Relaxed crystal structures

CdTe (P4/nmm), relaxed in r2SCAN+rVV10:
{"group": "P4/nmm", "origin": 2, "cell": {"a": 4.698, "c": 5.636}, "sites": [["Cd", "2a", 0.75, 0.25, 0], ["Te", "2c", 0.25, 0.25, 0.3015]]}

HgCdTe2 (P42/m), relaxed in r2SCAN+rVV10:
{"group": "P4_2/m", "cell": {"a": 6.385, "c": 6.89}, "sites": [["Cd", "2e", 0, 0, 0.25], ["Hg", "2c", 0, 0.5, 0], ["Te", "4j", 0.2963, 0.2085, 0]]}

HgCdTe2 (I-42m), relaxed in r2SCAN+rVV10:
{"group": "I-42m", "cell": {"a": 6.35, "c": 13.678}, "sites": [["Cd", "4d", 0, 0.5, 0.25], ["Hg", "4e", 0, 0, 0.1151], ["Te", "8i", 0.2948, 0.2948, 0.122]]}
